Relaxed structures: Pna21 BeSiN2(010) on I-42d CuGaSe2(101)

3 cells of BeSiN2(010) on 2 of CuGaSe2(101), with [10-1] along [11-1]; the film is strained by +2.6% and −3.1% in the plane and +0.1% along its normal. The learned potential PET-MAD placed the film on the substrate, for up to three pairs of terminations. DFT then relaxed up to 6 Å on each side of the interface, with the rest of the substrate held and the rest of the film rigid, and the same atoms of each slab alone.

The interface (Be36Cu20Ga20N72Se40Si36), relaxed in r2SCAN+rVV10:
224
Lattice="-2.7971 6.1885 0 -8.3915 -6.1885 0 0 0 56" pbc="T T F"
Se -7.374 1.667 7.335
Se -1.78 1.667 7.335
Cu -8.472 -5.806 8.026
Cu -5.675 0.382 8.026
Cu -8.714 -3.24 8.621
Cu -5.917 2.949 8.621
Se -9.686 -0.962 8.918
Se -4.092 -0.962 8.918
Ga -8.307 1.01 9.427
Ga -2.712 1.01 9.427
Se -6.971 -3.348 10.172
Se -4.174 2.841 10.172
Ga -5.59 -1.436 10.768
Ga -2.793 4.752 10.768
Se -6.996 0.419 11.407
Se -1.402 0.419 11.407
Cu -8.397 -3.923 12.01
Cu -5.6 2.265 12.01
Se -9.768 -2.063 12.634
Se -4.174 -2.063 12.634
Cu -8.392 -0.199 13.258
Cu -2.797 -0.199 13.258
Se -6.993 -4.535 13.862
Se -4.196 1.654 13.862
Ga -5.594 -2.662 14.505
Ga -2.797 3.527 14.505
Se -7.014 -0.798 15.129
Se -1.42 -0.798 15.129
Ga -8.392 -5.124 15.753
Ga -5.594 1.065 15.753
Se -6.993 2.938 16.396
Se -1.399 2.938 16.396
Cu -8.392 -1.397 17
Cu -2.797 -1.397 17
Se -9.768 0.466 17.624
Se -4.174 0.466 17.624
Cu -5.594 -3.859 18.248
Cu -2.797 2.329 18.248
Se -6.993 -2.006 18.852
Se -4.196 4.183 18.852
Ga -5.594 -0.133 19.495
Ga -2.797 6.055 19.495
Se -7.014 1.73 20.119
Se -1.42 1.73 20.119
Ga -8.392 -2.595 20.743
Ga -5.594 3.593 20.743
Se -9.79 -0.722 21.386
Se -4.196 -0.722 21.386
Cu -8.392 1.131 21.991
Cu -2.797 1.131 21.991
Se -6.971 -3.194 22.614
Se -4.174 2.994 22.614
Cu -5.594 -1.331 23.238
Cu -2.797 4.858 23.238
Se -6.993 0.523 23.843
Se -1.399 0.523 23.843
Ga -8.392 -3.793 24.486
Ga -5.594 2.396 24.486
Se -9.812 -1.93 25.11
Se -4.217 -1.93 25.11
Ga -8.392 -0.066 25.733
Ga -2.797 -0.066 25.733
Se -6.991 -4.383 26.353
Se -4.206 1.787 26.411
Cu -5.63 -2.514 26.984
Cu -2.754 3.603 27.02
Se -1.229 -0.592 27.539
Se -7.1 -0.71 27.611
Cu -8.223 -4.855 28.34
Cu -5.522 0.988 28.258
Se -6.993 2.874 28.745
Se -1.411 3.045 28.951
Ga -2.742 -1.471 29.149
Ga -8.723 -1.004 29.475
Se -4.136 0.207 30.087
Se -9.793 0.988 30.348
Ga -2.76 1.983 30.742
Ga -5.351 -3.198 30.87
Se -6.836 -1.359 30.881
Se -4.182 3.823 30.94
N -4.492 -2.659 32.67
N -2.551 1.597 32.698
Si -5.569 3.608 32.85
N -8.556 -3.198 33.012
Si -7.486 -0.58 32.961
N -9.135 -0.506 33.023
N -6.702 0.916 32.998
Be -3.229 0.135 33.086
Si -0.928 1.548 33.118
Be -9.686 -1.943 33.154
N -2.181 -1.04 33.176
Be -7.799 2.069 33.206
Be -5.056 -1.655 34.222
N -4.947 2.659 34.207
Si -7.479 -3.048 34.347
N -6.766 -1.487 34.293
N -4.352 -0.07 34.333
Be -9.659 0.377 34.29
N -0.287 0.574 34.339
Si -5.656 1.076 34.308
Be -3.211 2.51 34.273
N -6.19 -4.213 34.382
N -2.5 4.036 34.367
Si -3.813 5.191 34.385
N -2.633 1.626 35.749
N -8.514 -3.17 35.772
N -4.475 -2.495 35.756
Si -9.829 -2.015 35.78
N -1.989 -1.116 35.831
Be -7.33 -0.63 35.772
N -9.139 -0.435 35.816
Si -3.312 0.024 35.762
N -6.638 0.96 35.773
Be -0.815 1.444 35.811
Si -7.957 2.098 35.793
Be -5.485 3.501 35.765
N -8.635 -5.599 37.228
N -6.159 -4.221 37.204
Be -7.509 -3.027 37.211
Si -5.031 -1.669 37.198
N -6.765 -1.475 37.222
N -4.299 -0.101 37.186
Si -9.694 0.399 37.218
Be -5.643 1.09 37.203
Si -3.173 2.453 37.2
N -4.907 2.647 37.215
N -2.431 4.016 37.196
Be -3.783 5.214 37.225
N -4.435 -2.5 38.617
Be -9.839 -2 38.641
Si -7.365 -0.64 38.633
N -9.097 -0.437 38.617
Be -3.312 0.063 38.641
Si -0.838 1.422 38.633
N -2.57 1.626 38.617
Be -7.974 2.126 38.641
Si -5.5 3.485 38.633
N -8.489 -3.205 38.66
N -1.963 -1.142 38.66
N -6.625 0.921 38.66
N -6.19 -4.212 40.097
Si -7.496 -3.056 40.085
Be -5.011 -1.668 40.072
N -6.818 -1.469 40.06
N -4.325 -0.086 40.097
Be -9.673 0.395 40.072
N -0.292 0.594 40.06
Si -5.631 1.069 40.085
Be -3.146 2.457 40.072
N -4.954 2.657 40.06
N -2.46 4.039 40.097
Si -3.766 5.195 40.085
N -8.519 -3.185 41.49
N -4.489 -2.503 41.527
Si -9.825 -2.028 41.502
N -1.992 -1.122 41.49
Be -7.343 -0.639 41.516
N -9.15 -0.44 41.527
Si -3.299 0.035 41.502
N -6.654 0.941 41.49
Be -0.816 1.424 41.516
N -2.624 1.623 41.527
Si -7.96 2.098 41.502
Be -5.478 3.487 41.516
N -6.158 -4.234 42.926
Be -7.508 -3.031 42.946
N -4.293 -0.108 42.926
Be -5.643 1.094 42.946
N -2.428 4.017 42.926
Be -3.778 5.22 42.946
N -8.628 -5.595 42.97
Si -5.031 -1.671 42.953
N -6.763 -1.469 42.97
Si -9.693 0.392 42.953
Si -3.166 2.455 42.953
N -4.898 2.656 42.97
N -8.49 -3.201 44.397
N -4.435 -2.5 44.361
Be -9.839 -2 44.385
N -1.963 -1.138 44.397
Si -7.365 -0.64 44.376
N -9.097 -0.437 44.361
Be -3.312 0.063 44.385
N -6.625 0.925 44.397
Si -0.838 1.422 44.376
N -2.57 1.626 44.361
Be -7.974 2.126 44.385
Si -5.5 3.485 44.376
N -6.179 -4.208 45.828
Si -7.496 -3.058 45.81
Be -5.011 -1.66 45.764
N -6.812 -1.471 45.791
N -4.315 -0.083 45.828
Be -9.673 0.403 45.764
N -0.285 0.591 45.791
Si -5.631 1.068 45.81
Be -3.146 2.465 45.764
N -4.947 2.654 45.791
N -2.45 4.043 45.828
Si -3.766 5.194 45.81
N -8.521 -3.182 47.234
N -1.994 -1.119 47.234
N -6.656 0.944 47.234
N -4.479 -2.512 47.285
Si -9.825 -2.036 47.267
Be -7.382 -0.624 47.337
N -9.141 -0.449 47.285
Si -3.298 0.027 47.267
Be -0.856 1.438 47.337
N -2.614 1.614 47.285
Si -7.96 2.09 47.267
Be -5.518 3.501 47.337
Si -5.242 -1.491 48.429
Si -9.903 0.572 48.429
Si -3.377 2.635 48.429
Be -7.339 -2.992 48.468
Be -5.475 1.133 48.468
Be -3.61 5.259 48.468
N -6.224 -4.23 48.617
N -4.359 -0.104 48.617
N -2.495 4.021 48.617
N -6.848 -1.513 48.684
N -0.322 0.55 48.684
N -4.984 2.613 48.684
